Relaxed crystal structures

CaBe2(PO4)2 (P21/c), relaxed in r2SCAN:
{"group": "P2_1/c", "cell": {"a": 7.798, "b": 8.796, "c": 8.296, "beta": 89.58}, "sites": [["Ca", "4e", 0.2561, 0.0861, 0.3856], ["P", "4e", 0.0605, 0.4178, 0.2619], ["P", "4e", 0.561, 0.1974, 0.0588], ["Be", "4e", 0.4302, 0.422, 0.2666], ["Be", "4e", 0.9292, 0.1945, 0.0554], ["O", "4e", 1.0049, 0.0747, 0.1881], ["O", "4e", 0.497, 0.0888, 0.1928], ["O", "4e", 0.9363, 0.3669, 0.1283], ["O", "4e", 0.5568, 0.3631, 0.122], ["O", "4e", 0.0642, 0.3071, 0.4039], ["O", "4e", 0.4313, 0.31, 0.42], ["O", "4e", 0.2608, 0.654, 0.4987], ["O", "4e", 0.241, 0.4209, 0.1837]]}

Ca(PF6)2 (R-3), relaxed in r2SCAN:
{"group": "R-3", "cell": {"a": 5.112, "c": 26.522}, "sites": [["Ca", "3a", 0, 0, 0], ["P", "6c", "2/3", "1/3", 0.0869], ["F", "18f", 0.4059, 0.079, 0.047], ["F", "18f", 0.9309, 0.5908, 0.1175]]}

CaP2SO9 (P21), relaxed in r2SCAN:
{"group": "P2_1", "cell": {"a": 6.923, "b": 7.2, "c": 7.143, "beta": 74.62}, "sites": [["Ca", "2a", 0.1132, 0.25, 0.8774], ["P", "2a", 0.7561, 0.2502, 0.2537], ["P", "2a", 0.6589, 0.2058, 0.6865], ["S", "2a", 0.3172, 0.2959, 0.3329], ["O", "2a", 0.8701, 0.078, 0.1835], ["O", "2a", 0.8216, 0.4223, 0.1406], ["O", "2a", 0.7402, 0.2943, 0.4742], ["O", "2a", 0.5235, 0.1969, 0.2551], ["O", "2a", 0.6175, 0.9907, 0.6155], ["O", "2a", 0.4591, 0.2807, 0.7793], ["O", "2a", 0.2121, 0.2075, 0.5087], ["O", "2a", 0.8222, 0.2028, 0.7821], ["O", "2a", 0.2251, 0.3034, 0.1775]]}

CaP3O8F (P21), relaxed in r2SCAN:
{"group": "P2_1", "cell": {"a": 6.728, "b": 7.126, "c": 7.583, "beta": 74.86}, "sites": [["Ca", "2a", 0.1088, 0.25, 0.8854], ["P", "2a", 0.7671, 0.2462, 0.2504], ["P", "2a", 0.674, 0.2013, 0.6538], ["P", "2a", 0.3205, 0.2936, 0.2926], ["O", "2a", 0.8864, 0.0773, 0.17], ["O", "2a", 0.8209, 0.4229, 0.1452], ["O", "2a", 0.7773, 0.2846, 0.4538], ["O", "2a", 0.5282, 0.1914, 0.2781], ["O", "2a", 0.6816, 0.9768, 0.5964], ["O", "2a", 0.4547, 0.2551, 0.7111], ["F", "2a", 0.1763, 0.1664, 0.433], ["O", "2a", 0.8194, 0.2346, 0.7664], ["O", "2a", 0.2637, 0.3109, 0.1209]]}

CaP2O4F4 (C2/c), relaxed in r2SCAN:
{"group": "C2/c", "cell": {"a": 16.306, "b": 5.76, "c": 6.976, "beta": 74.38}, "sites": [["Ca", "4e", 0, 0.154, 0.25], ["P", "8f", 0.1245, 0.324, 0.7716], ["O", "8f", 0.0623, 0.1557, 0.896], ["O", "8f", 0.0972, 0.5632, 0.7462], ["F", "8f", 0.2065, 0.3254, 0.8412], ["F", "8f", 0.1591, 0.2067, 0.5655]]}

Ca(PF6)F (P-1), relaxed in r2SCAN:
{"group": "P-1", "cell": {"a": 4.45, "b": 6.977, "c": 7.647, "alpha": 78.45, "beta": 67.75, "gamma": 94.15}, "sites": [["Ca", "2i", 0.8787, 0.1708, 0.8394], ["P", "2i", 0.8619, 0.3094, 0.3138], ["F", "2i", 0.3321, 0.0961, 0.9007], ["F", "2i", 0.8315, 0.31, 0.1082], ["F", "2i", 0.0098, 0.1032, 0.3075], ["F", "2i", 0.227, 0.4334, 0.1972], ["F", "2i", -0.1061, 0.3049, 0.5196], ["F", "2i", 0.7282, 0.5204, 0.3137], ["F", "2i", 0.499, 0.1932, 0.4298]]}

Ca(PF6)Cl (P-1), relaxed in r2SCAN:
{"group": "P-1", "cell": {"a": 5.32, "b": 7.01, "c": 7.822, "alpha": 80.23, "beta": 70.93, "gamma": 96.27}, "sites": [["Ca", "2i", 0.8802, 0.1992, 0.8298], ["P", "2i", 0.8897, 0.3005, 0.3119], ["Cl", "2i", 0.3481, 0.1279, 0.8776], ["F", "2i", 0.8658, 0.3154, 0.1072], ["F", "2i", 1.0175, 0.1018, 0.297], ["F", "2i", 0.1905, 0.4323, 0.2145], ["F", "2i", 0.9228, 0.289, 0.5143], ["F", "2i", 0.7772, 0.5063, 0.3254], ["F", "2i", 0.5946, 0.1817, 0.4063]]}

Ca2(PF6)2ClF (P-1), relaxed in r2SCAN:
{"group": "P-1", "cell": {"a": 9.558, "b": 7.337, "c": 7.707, "alpha": 78.36, "beta": 67.86, "gamma": 96.43}, "sites": [["Ca", "2i", 0.9086, 0.2121, 0.8591], ["Ca", "2i", 0.4758, 0.1709, 0.8176], ["Cl", "2i", 0.1785, 0.1314, 0.8789], ["F", "2i", 0.6598, 0.1024, 0.9152], ["P", "2i", 0.4443, 0.2992, 0.3004], ["P", "2i", 0.9273, 0.3068, 0.3321], ["F", "2i", 0.4198, 0.293, 0.1029], ["F", "2i", 0.9081, 0.3163, 0.1289], ["F", "2i", 0.4945, 0.0922, 0.3099], ["F", "2i", -0.0092, 0.1171, 0.3235], ["F", "2i", 0.6199, 0.4026, 0.1708], ["F", "2i", 0.1018, 0.4347, 0.2105], ["F", "2i", 0.4713, 0.3047, 0.4955], ["F", "2i", 0.9467, 0.3017, 0.5357], ["F", "2i", 0.397, 0.5083, 0.2903], ["F", "2i", 0.8697, 0.5062, 0.3373], ["F", "2i", 0.2699, 0.1998, 0.4254], ["F", "2i", 0.7533, 0.194, 0.454]]}

Ca2(PF6)2ClF (P-1), relaxed in HSE06:
{"group": "P-1", "cell": {"a": 9.71, "b": 7.528, "c": 7.744, "alpha": 77.05, "beta": 72.3, "gamma": 99.19}, "sites": [["Ca", "2i", 0.9082, 0.2119, 0.8578], ["Ca", "2i", 0.4669, 0.1686, 0.8261], ["Cl", "2i", 0.1766, 0.1294, 0.8745], ["F", "2i", 0.6579, 0.1074, 0.9169], ["P", "2i", 0.4567, 0.2902, 0.2954], ["P", "2i", 0.9412, 0.3051, 0.3226], ["F", "2i", 0.4255, 0.2925, 0.0999], ["F", "2i", 0.9287, 0.319, 0.1147], ["F", "2i", 0.4881, 0.0815, 0.31], ["F", "2i", 0.0105, 0.13, 0.3166], ["F", "2i", 0.6276, 0.3826, 0.1767], ["F", "2i", 0.107, 0.4466, 0.2212], ["F", "2i", 0.4889, 0.2862, 0.4903], ["F", "2i", 0.9545, 0.2954, 0.5306], ["F", "2i", 0.4278, 0.5008, 0.2797], ["F", "2i", 0.8797, 0.4927, 0.3233], ["F", "2i", 0.2869, 0.202, 0.4112], ["F", "2i", 0.777, 0.1797, 0.4227]]}

Ca2(PF6)2ClF (P-1), relaxed in r2SCAN:
{"group": "P-1", "cell": {"a": 9.66, "b": 8.071, "c": 7.728, "alpha": 68.7, "beta": 69.8, "gamma": 60.11}, "sites": [["Ca", "2i", 0.8128, 0.1911, 0.8423], ["Ca", "2i", 0.3767, 0.1816, 0.8306], ["Cl", "2i", 0.1062, 0.1414, 0.8852], ["F", "2i", 0.6095, 0.0967, 0.9097], ["P", "2i", 0.292, 0.3048, 0.3094], ["P", "2i", 0.768, 0.3023, 0.3215], ["F", "2i", 0.2724, 0.3162, 0.1026], ["F", "2i", 0.7505, 0.3075, 0.1172], ["F", "2i", 0.4576, 0.1015, 0.2948], ["F", "2i", 0.9315, 0.101, 0.3203], ["F", "2i", 0.3999, 0.4301, 0.1996], ["F", "2i", 0.8722, 0.4282, 0.2185], ["F", "2i", 0.3195, 0.2916, 0.5104], ["F", "2i", 0.7809, 0.301, 0.5289], ["F", "2i", 0.1336, 0.5119, 0.3191], ["F", "2i", 0.604, 0.513, 0.3219], ["F", "2i", 0.1832, 0.1892, 0.411], ["F", "2i", 0.6561, 0.1895, 0.4274]]}

Ca2(PF6)2ClF (P-1), relaxed in r2SCAN:
{"group": "P-1", "cell": {"a": 9.586, "b": 8.189, "c": 7.582, "alpha": 87.41, "beta": 106.36, "gamma": 58.76}, "sites": [["Ca", "2i", 0.7314, 0.1941, 0.8469], ["Ca", "2i", 0.2851, 0.1855, 0.8308], ["Cl", "2i", 0.0486, 0.122, 0.8656], ["F", "2i", 0.5624, 0.0988, 0.9118], ["P", "2i", 0.446, 0.2974, 0.317], ["P", "2i", 0.9375, 0.3119, 0.3095], ["F", "2i", 0.326, 0.3029, 0.1137], ["F", "2i", 0.8095, 0.326, 0.1042], ["F", "2i", 0.6089, 0.0865, 0.3147], ["F", "2i", 0.1034, 0.1187, 0.2908], ["F", "2i", 0.5097, 0.4075, 0.21], ["F", "2i", 0.9755, 0.4507, 0.201], ["F", "2i", 0.5717, 0.2874, 0.5211], ["F", "2i", 0.062, 0.3057, 0.5094], ["F", "2i", 0.2897, 0.5106, 0.3171], ["F", "2i", 0.7683, 0.5168, 0.3222], ["F", "2i", 0.3819, 0.1943, 0.4231], ["F", "2i", 0.8889, 0.1894, 0.4126]]}
